Relaxed structures from a DFT study of the C54 TiSi2(001) / 7 atomic planes of N-terminated rock-salt TiN(111) / C54 TiSi2(001) junction

They can include metastable forms and reference structures, such as a clean host or a free molecule. Learned potentials proposed many of the starting structures, and made any amorphous part.

The stack (N28Si60Ti51), relaxed in r2SCAN under constraints:
139
Lattice="8.1245 0 0 -4.0622 7.0644 0 0 0 41" pbc="T T F"
Ti 2.031 1.177 6.5
Si 4.774 1.177 6.5
Si 7.412 1.177 6.5
Ti -2.031 3.532 6.5
Si 0.712 3.532 6.5
Si 3.35 3.532 6.5
Si -3.35 5.887 6.5
Si -0.712 5.887 6.5
Ti 2.031 5.887 6.5
Ti 0 0 8.638
Si 2.743 0 8.638
Si 5.381 0 8.638
Si -1.319 2.355 8.638
Si 1.319 2.355 8.638
Ti 4.062 2.355 8.638
Ti 0 4.71 8.638
Si 2.743 4.71 8.638
Si 5.381 4.71 8.638
Si 0.716 1.177 10.793
Si 3.351 1.172 10.826
Ti 6.1 1.16 10.775
Si -0.698 3.536 10.776
Ti 2.026 3.536 10.791
Si 4.758 3.535 10.779
Ti -2.033 5.9 10.784
Si 0.717 5.89 10.834
Si 3.336 5.883 10.796
Si 5.362 2.355 12.832
Si -1.292 4.703 12.838
Si 1.322 0.039 12.935
Ti -0.032 2.335 12.937
Si 2.749 2.361 12.938
Si 2.745 7.019 12.947
Si 1.335 4.726 12.976
Ti 4.099 4.734 12.951
Ti 4.057 0.002 13.051
Ti -2.024 3.525 15.002
Si 7.244 1.073 15.065
Si 4.556 1.46 15.131
Si 0.7 3.381 15.09
Si 3.365 3.615 15.061
Si -0.447 5.563 15.115
Si -3.292 6.08 15.058
Ti 2.012 1.2 15.206
Ti 2.092 5.845 15.373
N 6.717 0.462 16.736
N 0.942 2.536 16.696
N 3.156 4.463 16.703
N -2.641 6.584 16.68
N 3.761 1.386 16.753
N 0.337 5.636 16.767
N 6.104 3.49 16.923
Ti -0.864 2.159 17.832
Ti -1.435 5.184 17.824
Ti 3.8 6.182 17.848
Ti 4.947 0.161 17.874
Ti 4.355 3.209 17.852
Ti 1.455 4.178 17.902
Ti 2.051 1.141 17.954
N 0.298 0.817 19.08
N 5.525 1.828 19.087
N 2.624 2.828 19.084
N -0.271 3.842 19.07
N 4.959 4.866 19.07
N 2.048 5.862 19.063
N -0.856 6.869 19.088
Ti 6.718 0.462 20.278
Ti 3.789 1.508 20.31
Ti 0.877 2.505 20.301
Ti -2.009 3.504 20.261
Ti 3.204 4.5 20.252
Ti 0.274 5.546 20.283
Ti -2.597 6.536 20.281
N 4.944 0.146 21.499
N 2.034 1.142 21.492
N -0.861 2.167 21.491
N 4.369 3.181 21.478
N 1.468 4.18 21.475
N -1.43 5.191 21.482
N 3.787 6.204 21.474
Ti 4.942 4.868 22.608
Ti 0.302 0.825 22.737
Ti 5.538 1.83 22.659
Ti 2.638 2.8 22.71
Ti -0.268 3.85 22.73
Ti 2.045 5.847 22.687
Ti -0.869 6.891 22.714
N 0.889 2.519 23.639
N 6.656 0.372 23.795
N 3.231 4.622 23.809
N 0.276 5.546 23.825
N 3.837 1.545 23.859
N 6.051 3.473 23.866
N -2.553 6.489 23.883
Ti 4.901 0.163 25.189
Si 7.44 0.445 25.447
Si 2.436 4.548 25.43
Ti 4.981 4.808 25.356
Si 3.627 2.394 25.501
Si 6.293 2.627 25.472
Si -0.251 4.935 25.496
Si -1.902 6.993 25.505
Ti 0.893 2.483 25.56
Ti 2.939 6.006 27.511
Ti 2.896 1.274 27.61
Si 5.661 1.281 27.586
Si 4.247 3.646 27.624
Ti -1.097 3.672 27.626
Si -2.451 5.968 27.627
Si 0.188 6.053 27.615
Si 0.164 1.305 27.724
Si 1.634 3.653 27.73
Si 6.278 0.116 29.728
Si 3.644 4.835 29.736
Ti 0.903 0.107 29.778
Si 3.659 0.124 29.766
Si -0.432 2.471 29.786
Si 2.236 2.472 29.783
Ti 4.969 2.471 29.771
Si -1.846 4.83 29.77
Ti 0.894 4.847 29.788
Si 1.615 1.297 31.924
Si 4.253 1.297 31.924
Ti 6.996 1.297 31.924
Si 0.191 3.652 31.924
Ti 2.934 3.652 31.924
Si 5.677 3.652 31.924
Ti -1.128 6.007 31.924
Si 1.615 6.007 31.924
Si 4.253 6.007 31.924
Si 2.222 0.12 34.062
Ti 4.965 0.12 34.062
Si 7.708 0.12 34.062
Ti 0.903 2.474 34.062
Si 3.646 2.474 34.062
Si 6.284 2.474 34.062
Si -0.416 4.829 34.062
Si 2.222 4.829 34.062
Ti 4.965 4.829 34.062

The stack (N28Si60Ti51), relaxed in r2SCAN under constraints:
139
Lattice="8.1245 0 0 -4.0622 7.0644 0 0 0 41" pbc="T T F"
Ti 2.031 1.177 6.5
Si 4.774 1.177 6.5
Si 7.412 1.177 6.5
Ti -2.031 3.532 6.5
Si 0.712 3.532 6.5
Si 3.35 3.532 6.5
Si -3.35 5.887 6.5
Si -0.712 5.887 6.5
Ti 2.031 5.887 6.5
Ti 0 0 8.638
Si 2.743 0 8.638
Si 5.381 0 8.638
Si -1.319 2.355 8.638
Si 1.319 2.355 8.638
Ti 4.062 2.355 8.638
Ti 0 4.71 8.638
Si 2.743 4.71 8.638
Si 5.381 4.71 8.638
Si 0.726 1.182 10.796
Si 3.345 1.173 10.834
Ti 6.095 1.165 10.784
Si -0.696 3.53 10.78
Ti 2.036 3.53 10.79
Si 4.761 3.529 10.776
Ti -2.038 5.905 10.774
Si 0.712 5.892 10.827
Si 3.346 5.888 10.792
Si 5.356 2.362 12.839
Si -1.299 4.711 12.832
Si 1.315 0.046 12.946
Si 1.312 4.702 12.939
Ti 4.094 4.73 12.933
Si 2.737 7.025 12.934
Ti -0.038 2.331 12.955
Si 2.727 2.338 12.973
Ti 0.005 7.062 13.053
Ti 6.082 3.545 15
Si 7.372 0.974 15.057
Si 4.501 1.507 15.11
Si 0.696 3.45 15.066
Si 3.358 3.687 15.083
Si -0.496 5.606 15.137
Si -3.172 5.987 15.067
Ti 2.049 5.865 15.205
Ti 1.968 1.22 15.371
N 6.708 0.49 16.68
N 0.904 2.605 16.711
N 3.116 4.536 16.688
N -2.652 6.612 16.735
N 3.719 1.435 16.764
N 0.303 5.685 16.754
N -2.042 3.573 16.924
Ti 0.278 0.891 17.847
Ti 5.491 1.869 17.801
Ti 4.931 4.918 17.824
Ti 2.617 2.918 17.907
Ti -0.307 3.853 17.864
Ti 2.012 5.916 17.949
Ti -0.885 6.914 17.884
N 4.923 0.212 19.085
N 2.006 1.201 19.062
N -0.89 2.213 19.071
N 4.337 3.225 19.07
N 1.431 4.238 19.086
N -1.456 5.245 19.083
N 3.757 6.255 19.078
Ti 6.662 0.57 20.275
Ti 3.755 1.512 20.286
Ti 0.891 2.566 20.275
Ti 6.051 3.579 20.253
Ti 3.177 4.573 20.28
Ti 0.303 5.567 20.308
Ti -2.661 6.58 20.286
N 0.286 0.88 21.498
N 5.493 1.87 21.475
N 2.597 2.891 21.483
N -0.315 3.901 21.478
N 4.924 4.908 21.475
N 2.017 5.921 21.49
N -0.88 6.933 21.49
Ti 4.343 3.23 22.612
Ti 2.014 1.191 22.714
Ti -0.885 2.232 22.676
Ti 1.423 4.228 22.737
Ti -1.463 5.293 22.697
Ti 3.737 6.227 22.653
Ti 4.926 0.213 22.76
N 0.272 5.573 23.637
N 6.697 0.646 23.797
N 0.882 2.534 23.826
N 6.052 3.461 23.806
N 3.709 1.591 23.882
N 3.238 4.61 23.873
N -2.674 6.54 23.85
Ti 0.323 0.862 25.19
Ti 4.305 3.281 25.356
Si -1.274 3.541 25.424
Si 5.916 0.575 25.451
Si 3.043 1.109 25.505
Si 1.4 3.159 25.494
Si 2.996 5.459 25.478
Si -2.466 5.697 25.495
Ti 0.272 5.602 25.561
Ti 6.348 2.084 27.508
Si 0.975 2.036 27.615
Si 3.616 2.121 27.627
Ti 2.259 4.417 27.628
Si 5.041 4.445 27.622
Ti -1.734 6.816 27.605
Si 3.626 6.808 27.588
Si -0.472 4.436 27.729
Si 0.997 6.784 27.722
Si 7.071 0.908 29.727
Si 5.641 3.253 29.734
Si 1.565 0.899 29.765
Ti 4.321 0.917 29.777
Ti 0.267 3.241 29.787
Si 3.007 3.257 29.77
Si -1.075 5.616 29.781
Si 1.592 5.617 29.785
Ti 4.317 5.616 29.771
Si -0.454 2.081 31.923
Ti 2.289 2.081 31.923
Si 5.032 2.081 31.923
Ti -1.773 4.436 31.923
Si 0.97 4.436 31.923
Si 3.608 4.436 31.923
Si -3.092 6.791 31.923
Si -0.454 6.791 31.923
Ti 2.289 6.791 31.923
Ti 0.258 0.904 34.061
Si 3.001 0.904 34.061
Si 5.639 0.904 34.061
Si -1.061 3.259 34.061
Si 1.577 3.259 34.061
Ti 4.32 3.259 34.061
Si -2.485 5.614 34.061
Ti 0.258 5.614 34.061
Si 3.001 5.614 34.061

The stack (N28Si60Ti51), relaxed in r2SCAN under constraints:
139
Lattice="8.1245 0 0 -4.0622 7.0644 0 0 0 41" pbc="T T F"
Ti 2.031 1.177 6.5
Si 4.774 1.177 6.5
Si 7.412 1.177 6.5
Ti -2.031 3.532 6.5
Si 0.712 3.532 6.5
Si 3.35 3.532 6.5
Si -3.35 5.887 6.5
Si -0.712 5.887 6.5
Ti 2.031 5.887 6.5
Ti 0 0 8.638
Si 2.743 0 8.638
Si 5.381 0 8.638
Si -1.319 2.355 8.638
Si 1.319 2.355 8.638
Ti 4.062 2.355 8.638
Ti 0 4.71 8.638
Si 2.743 4.71 8.638
Si 5.381 4.71 8.638
Si 0.727 1.18 10.796
Si 3.344 1.174 10.833
Ti 6.096 1.164 10.783
Si -0.696 3.53 10.78
Ti 2.035 3.528 10.789
Si 4.76 3.529 10.776
Ti -2.037 5.904 10.776
Si 0.711 5.893 10.826
Si 3.347 5.887 10.792
Si 5.355 2.362 12.837
Si -1.3 4.708 12.834
Si 1.315 4.703 12.937
Ti 4.095 4.729 12.937
Si 2.745 7.025 12.934
Si 1.321 0.047 12.951
Ti -0.037 2.33 12.952
Si 2.727 2.339 12.972
Ti 0.005 7.062 13.05
Ti 6.089 3.532 15.005
Si 7.333 0.993 15.064
Si 4.523 1.495 15.107
Si 0.705 3.445 15.058
Si 3.365 3.677 15.086
Si -0.485 5.597 15.131
Si -3.204 6 15.062
Ti 2.057 5.86 15.207
Ti 1.98 1.218 15.377
N 6.712 0.469 16.695
N 0.91 2.596 16.7
N 3.126 4.525 16.692
N -2.649 6.591 16.725
N 3.726 1.424 16.76
N 0.31 5.673 16.754
N -2.034 3.57 16.928
Ti 5.49 1.863 17.803
Ti 0.279 0.888 17.852
Ti 2.621 2.889 17.89
Ti -0.292 3.843 17.862
Ti 4.933 4.901 17.855
Ti -0.886 6.894 17.864
Ti 2.02 5.914 17.953
N 4.931 0.199 19.086
N 2.014 1.188 19.058
N -0.891 2.196 19.069
N 4.343 3.223 19.069
N 1.437 4.229 19.085
N -1.449 5.234 19.087
N 3.765 6.234 19.082
Ti 6.701 0.54 20.273
Ti 3.77 1.532 20.251
Ti 0.873 2.558 20.26
Ti -2.04 3.551 20.28
Ti 3.171 4.544 20.299
Ti 0.274 5.571 20.308
Ti -2.656 6.562 20.286
N 0.279 0.869 21.477
N 5.493 1.868 21.473
N 2.607 2.874 21.474
N -0.299 3.88 21.49
N 4.935 4.907 21.491
N 2.03 5.914 21.501
N -0.887 6.903 21.474
Ti 2.025 1.189 22.606
Ti 4.93 0.209 22.695
Ti -0.889 2.201 22.705
Ti 4.336 3.26 22.698
Ti 1.423 4.213 22.669
Ti 3.765 6.214 22.707
Ti -1.445 5.24 22.758
N 6.078 3.532 23.631
N 6.693 0.512 23.835
N 3.734 1.43 23.805
N 0.318 5.679 23.8
N 0.918 2.577 23.867
N 3.134 4.507 23.859
N -2.668 6.634 23.864
Ti 2.064 5.885 25.182
Ti 1.987 1.243 25.352
Si 4.529 1.506 25.428
Si 7.249 1.103 25.497
Si 0.679 3.426 25.474
Si 3.34 3.658 25.501
Si -0.479 5.607 25.453
Si -3.288 6.11 25.495
Ti -2.044 3.571 25.555
Ti 4.038 0.041 27.509
Si 1.299 0.078 27.626
Ti -0.051 2.374 27.622
Si 2.729 2.4 27.623
Si 1.317 4.763 27.587
Ti 4.081 4.773 27.608
Si 2.722 7.055 27.609
Si 5.344 2.394 27.726
Si -1.311 4.741 27.723
Si 3.333 1.21 29.734
Si 0.7 5.929 29.727
Si 0.697 1.215 29.768
Ti 6.082 1.198 29.783
Si -0.716 3.573 29.784
Ti 2.009 3.574 29.771
Si 4.74 3.572 29.78
Ti -2.052 5.939 29.776
Si 3.317 5.922 29.764
Ti -0.019 0.038 31.922
Si 2.724 0.038 31.922
Si 5.362 0.038 31.922
Si -1.338 2.393 31.922
Si 1.3 2.393 31.922
Ti 4.043 2.393 31.922
Ti -0.019 4.747 31.922
Si 2.724 4.747 31.922
Si 5.362 4.747 31.922
Ti 2.012 1.215 34.06
Si 4.755 1.215 34.06
Si 7.393 1.215 34.06
Ti -2.05 3.57 34.06
Si 0.693 3.57 34.06
Si 3.331 3.57 34.06
Si -3.369 5.925 34.06
Si -0.731 5.925 34.06
Ti 2.012 5.925 34.06

The stack (N28Si58Ti50), relaxed in r2SCAN under constraints:
136
Lattice="8.1245 0 0 -4.0622 7.0644 0 0 0 41" pbc="T T F"
Ti 2.031 1.177 6.5
Si 4.774 1.177 6.5
Si 7.412 1.177 6.5
Ti -2.031 3.532 6.5
Si 0.712 3.532 6.5
Si 3.35 3.532 6.5
Si -3.35 5.887 6.5
Si -0.712 5.887 6.5
Ti 2.031 5.887 6.5
Ti 0 0 8.638
Si 2.743 0 8.638
Si 5.381 0 8.638
Si -1.319 2.355 8.638
Si 1.319 2.355 8.638
Ti 4.062 2.355 8.638
Ti 0 4.71 8.638
Si 2.743 4.71 8.638
Si 5.381 4.71 8.638
Si 0.719 1.176 10.793
Si 3.352 1.171 10.827
Ti 6.102 1.159 10.776
Si -0.696 3.534 10.778
Ti 2.028 3.535 10.788
Si 4.761 3.534 10.779
Ti -2.032 5.899 10.783
Si 0.719 5.891 10.833
Si 3.338 5.882 10.796
Si 5.361 2.354 12.833
Si -1.292 4.702 12.839
Si 1.324 0.037 12.934
Ti -0.03 2.333 12.938
Si 2.751 2.363 12.937
Si 2.746 7.015 12.948
Si 1.336 4.724 12.971
Ti 4.1 4.731 12.954
Ti 4.058 0 13.052
Ti -2.019 3.525 15.001
Si 7.241 1.07 15.067
Si 4.563 1.457 15.134
Si 0.713 3.38 15.086
Si 3.367 3.614 15.066
Si -0.442 5.557 15.113
Si -3.294 6.08 15.06
Ti 2.019 1.199 15.203
Ti 2.095 5.842 15.371
N 6.721 0.46 16.739
N 0.946 2.528 16.692
N 3.16 4.46 16.712
N -2.647 6.591 16.685
N 3.764 1.381 16.752
N 0.347 5.629 16.768
N 6.108 3.476 16.922
Ti -0.859 2.152 17.835
Ti -1.445 5.192 17.776
Ti 4.955 0.149 17.882
Ti 2.066 1.137 17.942
Ti 4.359 3.208 17.853
Ti 1.451 4.156 17.911
Ti 3.795 6.19 17.868
N 0.297 0.795 19.087
N 5.52 1.815 19.09
N 2.624 2.831 19.078
N -0.272 3.845 19.06
N 4.963 4.855 19.072
N 2.063 5.866 19.066
N -0.856 6.862 19.092
Ti -1.983 3.501 20.232
Ti 6.701 0.458 20.335
Ti 3.773 1.537 20.306
Ti 0.884 2.445 20.274
Ti 3.191 4.513 20.276
Ti 0.307 5.55 20.274
Ti -2.578 6.495 20.303
N 4.964 0.155 21.518
N 2.057 1.101 21.494
N -0.86 2.133 21.467
N 4.371 3.182 21.464
N 1.473 4.215 21.454
N -1.458 5.197 21.47
N 3.787 6.178 21.544
Ti -0.266 3.82 22.512
Ti 2.489 2.798 22.633
Ti 0.323 0.866 22.687
Ti 5.53 1.841 22.671
Ti 4.851 4.775 22.683
Ti -0.761 6.988 22.728
Ti 2.061 5.853 22.827
N 3.809 1.618 23.773
N 0.847 2.554 23.836
N 0.196 5.447 23.756
N 6.666 0.587 23.887
N -1.899 3.586 23.87
N 3.242 4.327 23.876
N -2.447 6.352 23.993
Si -1.267 5.043 24.719
Si 3.783 2.92 24.947
Ti -0.714 2.244 25.035
Ti 1.451 4.223 24.998
Si 2.157 6.857 25.445
Si -2.853 6.733 25.678
Si 4.863 0.727 27.162
Si 0.798 2.923 27.178
Ti -0.592 5.291 27.162
Si 2.401 0.699 27.349
Si 6.203 2.913 27.312
Si 2.21 5.242 27.298
Si 4.753 5.162 27.325
Ti 7.675 0.596 27.355
Ti 3.514 2.978 27.377
Si 0.151 4.128 29.344
Ti 1.489 1.782 29.432
Si 6.872 1.796 29.434
Si -1.255 6.478 29.399
Ti 1.496 6.506 29.402
Si 4.272 6.46 29.444
Si 4.267 1.763 29.466
Si 2.79 4.15 29.472
Ti 5.563 4.127 29.468
Si 0.784 0.604 31.596
Ti 3.527 0.604 31.596
Si 6.27 0.604 31.596
Ti -0.535 2.959 31.596
Si 2.208 2.959 31.596
Si 4.846 2.959 31.596
Si -1.854 5.313 31.596
Si 0.784 5.313 31.596
Ti 3.527 5.313 31.596
Si 0.177 1.781 33.734
Si 2.815 1.781 33.734
Ti 5.558 1.781 33.734
Si -1.247 4.136 33.734
Ti 1.496 4.136 33.734
Si 4.239 4.136 33.734
Ti -2.566 6.491 33.734
Si 0.177 6.491 33.734
Si 2.815 6.491 33.734

The stack (N28Si56Ti49), relaxed in r2SCAN under constraints:
133
Lattice="8.1245 0 0 -4.0622 7.0644 0 0 0 41" pbc="T T F"
Si 1.335 0.415 6.5
Si 3.973 0.415 6.5
Ti 6.717 0.415 6.5
Si -0.089 2.77 6.5
Ti 2.654 2.77 6.5
Si 5.398 2.77 6.5
Ti -1.408 5.124 6.5
Si 1.335 5.124 6.5
Si 3.973 5.124 6.5
Ti 0.623 1.592 8.638
Si 3.366 1.592 8.638
Si 6.004 1.592 8.638
Si -0.696 3.947 8.638
Si 1.942 3.947 8.638
Ti 4.685 3.947 8.638
Si -2.12 6.302 8.638
Ti 0.623 6.302 8.638
Si 3.366 6.302 8.638
Si -0.098 0.401 10.834
Ti 2.654 0.431 10.83
Si 5.43 0.386 10.79
Ti -1.415 2.771 10.802
Si 1.363 2.752 10.768
Si 3.967 2.785 10.799
Si -0.115 5.139 10.762
Ti 2.66 5.116 10.765
Si -2.754 5.118 10.891
Ti 4.77 1.584 12.88
Si -0.504 1.687 12.884
Si 3.297 3.903 12.922
Ti 0.608 3.967 12.859
Si -0.695 6.233 12.934
Si 1.847 6.152 12.906
Si 1.959 1.716 13.071
Si -2.109 3.912 13.055
Ti -3.499 6.281 13.073
Si 6.432 0.655 14.554
Si 3.315 0.784 14.791
Ti 4.504 3.238 15.198
Ti -1.451 5.216 15.232
Si 0.871 3.898 15.287
Si 3.956 6.04 15.517
N 6.827 0.288 16.247
N 3.761 1.585 16.345
N 6.064 3.549 16.394
N 3.319 4.587 16.364
N 0.334 5.319 16.355
N 0.903 2.605 16.468
N -2.711 6.441 16.481
Ti -0.856 6.85 17.413
Ti 0.4 0.917 17.52
Ti 5.555 1.843 17.526
Ti 1.933 5.778 17.535
Ti 2.637 2.853 17.566
Ti -0.416 3.792 17.607
Ti 4.95 4.812 17.719
N 4.946 0.107 18.693
N 2.051 1.14 18.713
N -0.849 2.1 18.745
N 4.36 3.117 18.753
N 1.467 4.169 18.762
N -1.425 5.221 18.78
N 3.766 6.212 18.767
Ti 3.778 1.455 19.892
Ti 6.091 3.446 19.933
Ti 0.304 5.481 19.949
Ti 6.688 0.461 19.951
Ti 0.884 2.505 19.952
Ti 3.221 4.54 19.969
Ti -2.589 6.531 20.01
N 5.547 1.774 21.135
N 2.614 2.765 21.121
N -0.279 3.817 21.139
N 4.953 4.869 21.148
N 0.305 0.814 21.208
N 2.037 5.886 21.156
N -0.863 6.846 21.188
Ti 4.363 3.174 22.182
Ti 1.605 4.194 22.294
Ti -1.448 5.133 22.335
Ti 4.851 0.005 22.382
Ti -0.745 2.208 22.366
Ti 3.758 6.143 22.376
Ti 2.044 1.136 22.488
N 3.899 1.545 23.42
N 0.285 5.381 23.433
N 0.854 2.668 23.546
N 5.994 3.399 23.537
N 3.249 4.437 23.507
N -2.572 6.402 23.556
N 6.548 0.634 23.654
Si 5.357 1.946 24.385
Si 0.317 4.088 24.615
Ti 2.639 2.77 24.669
Ti 4.809 4.748 24.703
Si 1.936 0.138 25.111
Si 6.944 0.265 25.347
Ti 4.687 1.704 26.829
Si 3.297 4.073 26.847
Si -0.77 6.269 26.831
Si -0.659 1.834 26.995
Si 1.883 1.752 26.968
Ti 0.581 4.019 27.044
Si -2.109 4.082 26.98
Si 1.693 6.298 27.018
Ti -3.581 6.401 27.022
Si 3.943 2.868 29.011
Si -0.178 0.536 29.112
Ti 2.598 0.49 29.072
Si 5.349 0.52 29.068
Si 1.304 2.847 29.14
Ti -1.471 2.87 29.137
Si -2.778 5.201 29.103
Si -0.174 5.233 29.134
Ti 2.604 5.215 29.1
Ti 0.566 1.683 31.264
Si 3.31 1.683 31.264
Si 5.947 1.683 31.264
Si -0.753 4.038 31.264
Si 1.885 4.038 31.264
Ti 4.629 4.038 31.264
Si -2.177 6.393 31.264
Ti 0.566 6.393 31.264
Si 3.31 6.393 31.264
Si 1.278 0.506 33.402
Si 3.916 0.506 33.402
Ti 6.66 0.506 33.402
Si -0.146 2.861 33.402
Ti 2.597 2.861 33.402
Si 5.341 2.861 33.402
Ti -1.465 5.215 33.402
Si 1.278 5.215 33.402
Si 3.916 5.215 33.402

The stack (N28Si60Ti51), relaxed in r2SCAN under constraints:
139
Lattice="8.1245 0 0 -4.0622 7.0644 0 0 0 41" pbc="T T F"
Ti 2.031 1.177 6.5
Si 4.774 1.177 6.5
Si 7.412 1.177 6.5
Ti -2.031 3.532 6.5
Si 0.712 3.532 6.5
Si 3.35 3.532 6.5
Si -3.35 5.887 6.5
Si -0.712 5.887 6.5
Ti 2.031 5.887 6.5
Ti 0 0 8.638
Si 2.743 0 8.638
Si 5.381 0 8.638
Si -1.319 2.355 8.638
Si 1.319 2.355 8.638
Ti 4.062 2.355 8.638
Ti 0 4.71 8.638
Si 2.743 4.71 8.638
Si 5.381 4.71 8.638
Si 0.699 1.18 10.78
Si 3.365 1.181 10.777
Ti 6.089 1.18 10.791
Si -0.724 3.526 10.797
Ti 2.031 3.545 10.784
Si 4.78 3.536 10.834
Ti -2.022 5.869 10.775
Si 0.718 5.886 10.792
Si 3.353 5.882 10.827
Si 2.767 2.346 12.841
Si -2.764 7.063 12.833
Si 6.811 0.006 12.941
Si -1.315 4.663 12.948
Si 1.326 4.748 12.935
Ti -0.033 7.042 12.935
Ti 0.037 2.378 12.955
Si 5.396 2.369 12.974
Ti 4.057 4.71 13.051
Ti 2.044 1.163 15.005
Si 4.769 1.021 15.084
Si -0.688 1.257 15.067
Si 3.627 3.203 15.114
Si 0.751 3.734 15.055
Si -0.894 5.785 15.072
Si 4.565 6.164 15.132
Ti 2.018 5.905 15.204
Ti -1.966 3.487 15.364
N 5.017 0.172 16.689
N -0.901 2.101 16.706
N 1.425 4.219 16.673
N -1.401 5.163 16.741
N 4.407 3.272 16.768
N 3.767 6.092 16.752
N 2.05 1.133 16.927
Ti 2.623 2.841 17.82
Ti -0.845 6.873 17.832
Ti 0.303 0.828 17.868
Ti 5.517 1.811 17.898
Ti -0.271 3.811 17.851
Ti 4.957 4.865 17.88
Ti 2.059 5.849 17.938
N 6.694 0.476 19.089
N 3.796 1.477 19.077
N 0.903 2.51 19.068
N -2.004 3.498 19.065
N 3.214 4.499 19.091
N 0.302 5.518 19.082
N -2.6 6.532 19.085
Ti 2.041 1.137 20.248
Ti 4.976 0.137 20.301
Ti -0.84 2.159 20.267
Ti 4.374 3.166 20.281
Ti 1.477 4.17 20.278
Ti -1.43 5.174 20.287
Ti 3.774 6.201 20.301
N 0.306 0.809 21.487
N 5.536 1.835 21.487
N 2.63 2.854 21.487
N -0.294 3.822 21.48
N 4.964 4.835 21.497
N 2.05 5.853 21.49
N -0.844 6.859 21.463
Ti 6.685 0.474 22.693
Ti 3.711 1.477 22.704
Ti 0.89 2.523 22.691
Ti 3.235 4.564 22.69
Ti 0.305 5.495 22.684
Ti -2.532 6.53 22.69
Ti 6.112 3.48 22.785
N 4.959 0.208 23.697
N -1.426 5.203 23.666
N 2.018 1.197 23.776
N 4.294 3.063 23.81
N 1.452 4.157 23.837
N -0.752 2.088 23.91
N 3.804 6.185 23.926
Ti 0.444 0.705 25.009
Ti 2.554 2.814 25.125
Si 4.81 0.048 25.395
Si 4.919 3.258 25.512
Si 1.186 4.851 25.517
Si -0.906 2.751 25.583
Ti -1.542 5.151 25.617
Si 3.726 5.352 25.594
Si 2.656 0.443 26.161
Ti 4.553 1.56 27.542
Si 7.271 1.408 27.632
Ti 0.442 3.888 27.689
Si 3.213 3.934 27.742
Ti -3.493 6.309 27.744
Si 1.873 6.306 27.715
Si 1.696 1.701 27.843
Si 5.837 3.94 27.828
Si -0.714 6.163 27.94
Si 3.832 2.717 29.842
Ti 2.5 0.397 29.927
Si 5.281 0.382 29.857
Si 7.873 0.375 29.906
Ti -1.524 2.703 29.878
Si -2.877 5.092 29.916
Ti 2.518 5.088 29.92
Si 1.222 2.776 29.961
Si -0.177 5.034 29.962
Ti 0.487 1.555 32.068
Si 3.23 1.555 32.068
Si 5.868 1.555 32.068
Si -0.832 3.91 32.068
Si 1.806 3.91 32.068
Ti 4.549 3.91 32.068
Si -2.256 6.265 32.068
Ti 0.487 6.265 32.068
Si 3.23 6.265 32.068
Si 1.199 0.378 34.206
Si 3.837 0.378 34.206
Ti 6.581 0.378 34.206
Si -0.225 2.733 34.206
Ti 2.518 2.733 34.206
Si 5.262 2.733 34.206
Ti -1.544 5.088 34.206
Si 1.199 5.088 34.206
Si 3.837 5.088 34.206

One of the parted halves (N28Si30Ti36), relaxed in r2SCAN with the first 18 atoms held:
94
Lattice="8.1245 0 0 -4.0622 7.0644 0 0 0 41" pbc="T T F"
Ti 2.031 1.177 6.5
Si 4.774 1.177 6.5
Si 7.412 1.177 6.5
Ti -2.031 3.532 6.5
Si 0.712 3.532 6.5
Si 3.35 3.532 6.5
Si -3.35 5.887 6.5
Si -0.712 5.887 6.5
Ti 2.031 5.887 6.5
Ti 0 0 8.638
Si 2.743 0 8.638
Si 5.381 0 8.638
Si -1.319 2.355 8.638
Si 1.319 2.355 8.638
Ti 4.062 2.355 8.638
Ti 0 4.71 8.638
Si 2.743 4.71 8.638
Si 5.381 4.71 8.638
Si 0.719 1.176 10.793
Si 3.353 1.171 10.827
Ti 6.101 1.159 10.776
Si -0.696 3.533 10.776
Ti 2.028 3.535 10.791
Si 4.763 3.533 10.779
Ti -2.03 5.899 10.783
Si 0.719 5.889 10.834
Si 3.338 5.881 10.796
Si 5.359 2.351 12.833
Si -1.294 4.697 12.836
Si 1.319 0.036 12.931
Ti -0.033 2.33 12.94
Si 2.745 2.358 12.94
Si 1.339 4.724 12.977
Ti 4.099 4.73 12.953
Si 2.738 7.011 12.95
Ti -0.005 7.063 13.05
Ti -2.019 3.521 15.007
Si 7.271 1.056 15.063
Si 4.555 1.458 15.13
Si 0.702 3.376 15.087
Si 3.374 3.607 15.061
Si -0.449 5.555 15.108
Si -3.265 6.062 15.059
Ti 2.014 1.196 15.205
Ti 2.095 5.834 15.386
N 6.725 0.457 16.725
N 0.956 2.524 16.687
N 3.163 4.453 16.702
N -2.636 6.575 16.685
N 3.766 1.382 16.754
N 0.343 5.627 16.761
N 6.112 3.478 16.925
Ti -0.858 2.148 17.839
Ti -1.417 5.195 17.819
Ti 4.961 0.157 17.859
Ti 2.055 1.14 17.942
Ti 4.371 3.204 17.859
Ti 1.452 4.159 17.889
Ti 3.813 6.169 17.85
N 0.305 0.806 19.098
N 5.525 1.818 19.095
N 2.632 2.826 19.105
N -0.265 3.824 19.088
N 4.962 4.851 19.085
N 2.059 5.858 19.074
N -0.845 6.848 19.101
Ti 6.731 0.455 20.308
Ti 3.791 1.481 20.343
Ti 0.895 2.491 20.338
Ti -1.996 3.494 20.301
Ti 3.191 4.476 20.302
Ti 0.295 5.54 20.308
Ti -2.614 6.494 20.302
N 4.954 0.131 21.412
N 2.057 1.147 21.404
N -0.853 2.15 21.409
N 4.377 3.163 21.413
N 1.472 4.169 21.407
N -1.425 5.177 21.408
N 3.792 6.191 21.407
Ti 4.965 4.845 22.947
Ti 0.322 0.812 22.958
Ti 5.547 1.822 22.952
Ti 2.646 2.832 22.964
Ti -0.26 3.842 22.954
Ti 2.062 5.861 22.951
Ti -0.837 6.865 22.956
N -2.583 6.527 23.647
N 6.703 0.474 23.654
N 3.803 1.483 23.655
N 0.897 2.493 23.652
N -2.002 3.502 23.654
N 3.221 4.513 23.652
N 0.32 5.521 23.655
